Relaxed structures: Pm-3m NbRh3(100) on Fm-3m PbTe(110)

6 cells of NbRh3(100) on 3 of PbTe(110), with [010] along [1-1-2]; the film is strained by +3.2% and −2.6% in the plane and +0.1% along its normal. The learned potential PET-MAD placed the film on the substrate, for up to three pairs of terminations. DFT then relaxed up to 6 Å on each side of the interface, with the rest of the substrate held and the rest of the film rigid, and the same atoms of each slab alone.

The interface (18 Nb, 30 Pb, 54 Rh and 30 Te atoms), relaxed in r2SCAN+rVV10:
132
Lattice="4.6017 6.5078 0 -9.2034 6.5078 0 0 0 46.08" pbc="T T F"
Te -6.905 6.439 6.656
Te -2.303 6.439 6.656
Te 2.298 6.439 6.656
Pb -2.302 3.416 6.833
Pb 2.299 3.416 6.833
Pb -2.302 9.924 6.833
Pb -4.602 6.506 8.763
Pb 0 6.506 8.763
Pb 4.601 6.506 8.763
Te -0.003 3.228 8.886
Te -4.604 9.736 8.886
Te -0.003 9.736 8.886
Pb -2.301 3.254 11.297
Pb 2.301 3.254 11.297
Te -6.902 6.508 11.297
Te -2.301 6.508 11.297
Te 2.301 6.508 11.297
Pb -2.301 9.762 11.297
Pb 0 0 13.598
Te -4.602 3.254 13.598
Te 0 3.254 13.598
Pb -4.602 6.508 13.598
Pb 0 6.508 13.598
Te -4.602 9.762 13.598
Pb -2.301 3.254 15.899
Pb 2.301 3.254 15.899
Te -6.902 6.508 15.899
Te -2.301 6.508 15.899
Te 2.301 6.508 15.899
Pb -2.301 9.762 15.899
Pb 0 0 18.2
Te -4.602 3.254 18.2
Te 0 3.254 18.2
Pb -4.602 6.508 18.2
Pb 0 6.508 18.2
Te -4.602 9.762 18.2
Pb -2.301 3.254 20.5
Pb 2.301 3.254 20.5
Te -6.902 6.508 20.5
Te -2.301 6.508 20.5
Te 2.301 6.508 20.5
Pb -2.301 9.762 20.5
Pb 0 0 22.801
Te -4.602 3.254 22.801
Te 0 3.254 22.801
Pb -4.602 6.508 22.801
Pb 0 6.508 22.801
Te -4.602 9.762 22.801
Pb -6.915 9.575 24.896
Pb -2.294 9.66 24.863
Pb -2.264 3.108 24.993
Te -6.905 6.498 25.008
Te -2.323 6.548 24.988
Te 2.346 6.484 24.968
Pb -1.375 4.796 27.839
Pb 3.985 5.894 27.823
Pb -4.455 6.96 27.819
Te 1.647 2.639 28.113
Te 0.918 8.052 28.083
Te -2.178 10.248 28.116
Rh 0.518 1.012 29.879
Rh -2.55 3.17 29.889
Rh 0.133 3.721 29.91
Rh 2.814 4.261 29.877
Rh -5.611 5.346 29.875
Rh -2.924 5.877 29.862
Rh -0.241 6.429 29.865
Rh 2.446 6.97 29.868
Rh -5.997 8.055 29.881
Rh -3.31 8.598 29.873
Rh -0.624 9.138 29.884
Rh -3.705 11.316 29.891
Nb -1.791 7.492 31.648
Nb -1.022 2.08 31.668
Nb -4.068 4.277 31.656
Nb 1.291 5.356 31.661
Nb -7.147 6.427 31.664
Nb -4.844 9.683 31.665
Rh 1.68 2.629 31.778
Rh -1.401 4.81 31.762
Rh 3.971 5.888 31.756
Rh -4.459 6.968 31.752
Rh 0.903 8.05 31.772
Rh -2.163 10.225 31.773
Rh 0.521 1.007 33.686
Rh -2.549 3.175 33.686
Rh 0.137 3.719 33.688
Rh 2.821 4.261 33.686
Rh -5.619 5.34 33.685
Rh -2.93 5.888 33.696
Rh -0.244 6.432 33.686
Rh 2.438 6.973 33.7
Rh -5.996 8.055 33.694
Rh -3.311 8.601 33.684
Rh -0.63 9.142 33.693
Rh -3.699 11.311 33.7
Nb -1.014 2.094 35.553
Rh 1.673 2.633 35.596
Nb -4.081 4.263 35.553
Rh -1.395 4.802 35.596
Nb 1.287 5.347 35.553
Rh 3.973 5.886 35.596
Nb -7.149 6.432 35.553
Rh -4.463 6.971 35.596
Nb -1.78 7.517 35.553
Rh 0.905 8.056 35.596
Nb -4.848 9.686 35.553
Rh -2.162 10.225 35.596
Rh 0.52 1.007 37.541
Rh -2.548 3.176 37.541
Rh 0.138 3.719 37.548
Rh 2.821 4.261 37.541
Rh -5.616 5.345 37.541
Rh -2.93 5.888 37.548
Rh -0.247 6.43 37.541
Rh 2.438 6.973 37.548
Rh -5.998 8.057 37.548
Rh -3.315 8.599 37.541
Rh -0.629 9.142 37.548
Rh -3.697 11.311 37.548
Nb -1.009 2.096 39.353
Rh 1.672 2.633 39.406
Nb -4.077 4.266 39.353
Rh -1.396 4.802 39.406
Nb 1.292 5.35 39.353
Rh 3.973 5.886 39.406
Nb -7.144 6.435 39.353
Rh -4.464 6.971 39.406
Nb -1.776 7.52 39.353
Rh 0.905 8.056 39.406
Nb -4.843 9.689 39.353
Rh -2.163 10.225 39.406

The strained slab of Pm-3m NbRh3(100) alone (18 Nb and 54 Rh atoms), relaxed in r2SCAN+rVV10:
72
Lattice="4.6017 6.5078 0 -9.2034 6.5078 0 0 0 23.04" pbc="T T F"
Rh 0.526 1.006 6.769
Rh -2.542 3.175 6.769
Rh 0.142 3.718 6.758
Rh 2.827 4.26 6.769
Rh -5.61 5.345 6.769
Rh -2.925 5.887 6.758
Rh -0.241 6.429 6.769
Rh 2.443 6.971 6.758
Rh -5.993 8.056 6.758
Rh -3.309 8.598 6.769
Rh -0.625 9.141 6.758
Rh -3.692 11.31 6.758
Nb -1.008 2.091 8.506
Nb -4.076 4.26 8.506
Nb 1.292 5.345 8.506
Nb -7.144 6.429 8.506
Nb -1.775 7.514 8.507
Nb -4.843 9.683 8.506
Rh 1.676 2.633 8.605
Rh -1.392 4.802 8.605
Rh 3.977 5.887 8.605
Rh -4.459 6.972 8.605
Rh 0.909 8.056 8.605
Rh -2.159 10.226 8.605
Rh 0.526 1.006 10.523
Rh -2.542 3.175 10.523
Rh 0.142 3.717 10.527
Rh 2.826 4.26 10.523
Rh -5.61 5.345 10.523
Rh -2.925 5.887 10.527
Rh -0.241 6.429 10.523
Rh 2.443 6.971 10.527
Rh -5.993 8.056 10.527
Rh -3.309 8.598 10.523
Rh -0.625 9.141 10.527
Rh -3.692 11.31 10.527
Nb -1.009 2.092 12.401
Rh 1.677 2.631 12.444
Nb -4.077 4.262 12.401
Rh -1.391 4.801 12.444
Nb 1.292 5.346 12.401
Rh 3.978 5.885 12.444
Nb -7.145 6.431 12.401
Rh -4.459 6.97 12.444
Nb -1.776 7.516 12.401
Rh 0.91 8.055 12.444
Nb -4.844 9.685 12.401
Rh -2.158 10.224 12.444
Rh 0.524 1.006 14.389
Rh -2.543 3.175 14.389
Rh 0.142 3.718 14.396
Rh 2.825 4.26 14.389
Rh -5.611 5.344 14.389
Rh -2.926 5.887 14.396
Rh -0.242 6.429 14.389
Rh 2.443 6.971 14.396
Rh -5.994 8.056 14.396
Rh -3.31 8.598 14.389
Rh -0.625 9.141 14.396
Rh -3.693 11.31 14.396
Nb -1.004 2.095 16.201
Nb -4.072 4.265 16.201
Nb 1.297 5.349 16.201
Nb -7.14 6.434 16.201
Nb -1.771 7.519 16.201
Nb -4.839 9.688 16.201
Rh 1.676 2.631 16.254
Rh -1.392 4.801 16.254
Rh 3.977 5.885 16.254
Rh -4.459 6.97 16.254
Rh 0.909 8.055 16.254
Rh -2.158 10.224 16.254

The interface (18 Nb, 30 Pb, 54 Rh and 30 Te atoms), relaxed in r2SCAN+rVV10:
132
Lattice="4.6017 6.5078 0 -9.2034 6.5078 0 0 0 46.08" pbc="T T F"
Te -6.905 6.439 6.667
Te -2.303 6.439 6.667
Te 2.298 6.439 6.667
Pb -2.302 3.416 6.843
Pb 2.299 3.416 6.843
Pb -2.302 9.924 6.843
Pb -4.602 6.506 8.774
Pb 0 6.506 8.774
Pb 4.601 6.506 8.774
Te -0.003 3.228 8.897
Te -4.604 9.736 8.897
Te -0.003 9.736 8.897
Pb -2.301 3.254 11.308
Pb 2.301 3.254 11.308
Te -6.902 6.508 11.308
Te -2.301 6.508 11.308
Te 2.301 6.508 11.308
Pb -2.301 9.762 11.308
Pb 0 0 13.608
Te -4.602 3.254 13.608
Te 0 3.254 13.608
Pb -4.602 6.508 13.608
Pb 0 6.508 13.608
Te -4.602 9.762 13.608
Pb -2.301 3.254 15.909
Pb 2.301 3.254 15.909
Te -6.902 6.508 15.909
Te -2.301 6.508 15.909
Te 2.301 6.508 15.909
Pb -2.301 9.762 15.909
Pb 0 0 18.21
Te -4.602 3.254 18.21
Te 0 3.254 18.21
Pb -4.602 6.508 18.21
Pb 0 6.508 18.21
Te -4.602 9.762 18.21
Pb -2.301 3.254 20.511
Pb 2.301 3.254 20.511
Te -6.902 6.508 20.511
Te -2.301 6.508 20.511
Te 2.301 6.508 20.511
Pb -2.301 9.762 20.511
Pb 0 0 22.812
Te -4.602 3.254 22.812
Te 0 3.254 22.812
Pb -4.602 6.508 22.812
Pb 0 6.508 22.812
Te -4.602 9.762 22.812
Pb 2.334 3.356 24.936
Pb -2.334 3.468 24.935
Te -6.937 6.443 24.862
Te -2.244 6.509 24.969
Te 2.287 6.493 25.064
Pb -2.165 9.941 25.113
Pb -3.964 8.012 27.476
Pb 0.876 7.161 27.625
Te -4.675 4.838 27.655
Pb -7.29 8.044 27.687
Te -4.854 11.263 27.933
Te -1.026 3.626 27.953
Rh -2.261 2.013 29.816
Rh 0.043 5.302 29.798
Rh -8.34 6.358 29.829
Rh -6.043 9.584 29.842
Nb -2.757 4.796 29.9
Nb -5.649 6.803 29.941
Rh -5.373 4.127 29.996
Nb 2.69 5.834 29.966
Rh -3.026 7.444 29.962
Nb -0.435 8.015 30.001
Nb -3.334 10.115 30.047
Nb 0.445 2.553 30.064
Rh -0.724 0.924 31.743
Rh 1.589 4.203 31.728
Rh 1.188 6.911 31.741
Rh -3.765 3.108 31.786
Rh -1.117 3.66 31.778
Rh -6.872 5.278 31.819
Rh -1.481 6.333 31.799
Rh -7.201 7.962 31.753
Rh -4.559 8.537 31.812
Rh -4.938 11.249 31.786
Rh -4.176 5.81 31.855
Rh -1.851 9.045 31.875
Rh -2.245 2.002 33.731
Rh 0.063 5.263 33.733
Rh -8.394 6.375 33.74
Rh -6.108 9.609 33.733
Nb 0.43 2.556 33.769
Rh -5.321 4.183 33.763
Nb -2.631 4.717 33.788
Nb 2.73 5.814 33.789
Nb -5.709 6.904 33.802
Rh -3.02 7.434 33.763
Nb -0.323 7.968 33.795
Nb -3.421 10.152 33.795
Rh -0.72 0.93 35.673
Rh -3.788 3.099 35.673
Rh -1.103 3.642 35.657
Rh 1.581 4.183 35.673
Rh -6.856 5.268 35.673
Rh -4.171 5.811 35.657
Rh -1.487 6.353 35.673
Rh 1.198 6.895 35.657
Rh -7.238 7.98 35.657
Rh -4.555 8.522 35.673
Rh -1.87 9.065 35.657
Rh -4.938 11.234 35.657
Rh -2.253 2.013 37.601
Nb 0.433 2.558 37.645
Rh -5.321 4.182 37.601
Nb -2.635 4.727 37.645
Rh 0.048 5.267 37.601
Nb 2.734 5.812 37.645
Rh -8.389 6.351 37.601
Nb -5.703 6.896 37.645
Rh -3.02 7.436 37.601
Nb -0.334 7.981 37.645
Rh -6.088 9.605 37.601
Nb -3.402 10.15 37.645
Rh -0.716 0.93 39.414
Rh -3.784 3.099 39.414
Rh -1.101 3.64 39.387
Rh 1.585 4.184 39.414
Rh -6.852 5.268 39.414
Rh -4.168 5.809 39.387
Rh -1.483 6.353 39.414
Rh 1.2 6.894 39.387
Rh -7.236 7.978 39.387
Rh -4.551 8.522 39.414
Rh -1.867 9.063 39.387
Rh -4.935 11.232 39.387

The strained slab of Pm-3m NbRh3(100) alone (18 Nb and 54 Rh atoms), relaxed in r2SCAN+rVV10:
72
Lattice="4.6017 6.5078 0 -9.2034 6.5078 0 0 0 23.04" pbc="T T F"
Rh -2.25 2.003 6.711
Rh -5.317 4.172 6.711
Rh 0.051 5.257 6.711
Rh -8.385 6.341 6.711
Rh -3.016 7.426 6.711
Rh -6.084 9.595 6.711
Nb 0.438 2.547 6.882
Nb -2.63 4.716 6.882
Nb 2.739 5.801 6.882
Nb -5.698 6.885 6.882
Nb -0.329 7.97 6.882
Nb -3.397 10.139 6.882
Rh -0.714 0.919 8.622
Rh -3.782 3.089 8.622
Rh -1.098 3.63 8.636
Rh 1.587 4.173 8.622
Rh -6.849 5.258 8.622
Rh -4.165 5.8 8.636
Rh -1.481 6.342 8.622
Rh 1.203 6.884 8.636
Rh -7.233 7.969 8.636
Rh -4.549 8.512 8.622
Rh -1.865 9.054 8.636
Rh -4.932 11.223 8.636
Rh -2.248 2.004 10.584
Nb 0.437 2.547 10.629
Rh -5.315 4.173 10.584
Nb -2.631 4.716 10.629
Rh 0.053 5.258 10.584
Nb 2.738 5.8 10.629
Rh -8.383 6.343 10.584
Nb -5.699 6.885 10.629
Rh -3.015 7.427 10.584
Nb -0.33 7.97 10.629
Rh -6.082 9.596 10.584
Nb -3.398 10.139 10.629
Rh -0.715 0.919 12.513
Rh -3.782 3.088 12.513
Rh -1.097 3.631 12.496
Rh 1.586 4.173 12.513
Rh -6.85 5.258 12.513
Rh -4.165 5.8 12.496
Rh -1.482 6.342 12.513
Rh 1.204 6.885 12.496
Rh -7.233 7.969 12.496
Rh -4.549 8.511 12.513
Rh -1.864 9.054 12.496
Rh -4.932 11.223 12.496
Rh -2.247 2.002 14.441
Rh -5.315 4.171 14.441
Rh 0.054 5.256 14.441
Rh -8.383 6.341 14.441
Rh -3.014 7.425 14.441
Rh -6.082 9.595 14.441
Nb 0.438 2.547 14.484
Nb -2.629 4.716 14.484
Nb 2.739 5.801 14.484
Nb -5.697 6.886 14.484
Nb -0.328 7.97 14.484
Nb -3.396 10.139 14.484
Rh -1.095 3.629 16.227
Rh -4.163 5.798 16.227
Rh 1.206 6.883 16.227
Rh -7.23 7.968 16.227
Rh -1.862 9.052 16.227
Rh -4.93 11.222 16.227
Rh -0.711 0.919 16.253
Rh -3.778 3.089 16.253
Rh 1.59 4.173 16.253
Rh -6.846 5.258 16.253
Rh -1.477 6.342 16.253
Rh -4.545 8.512 16.253
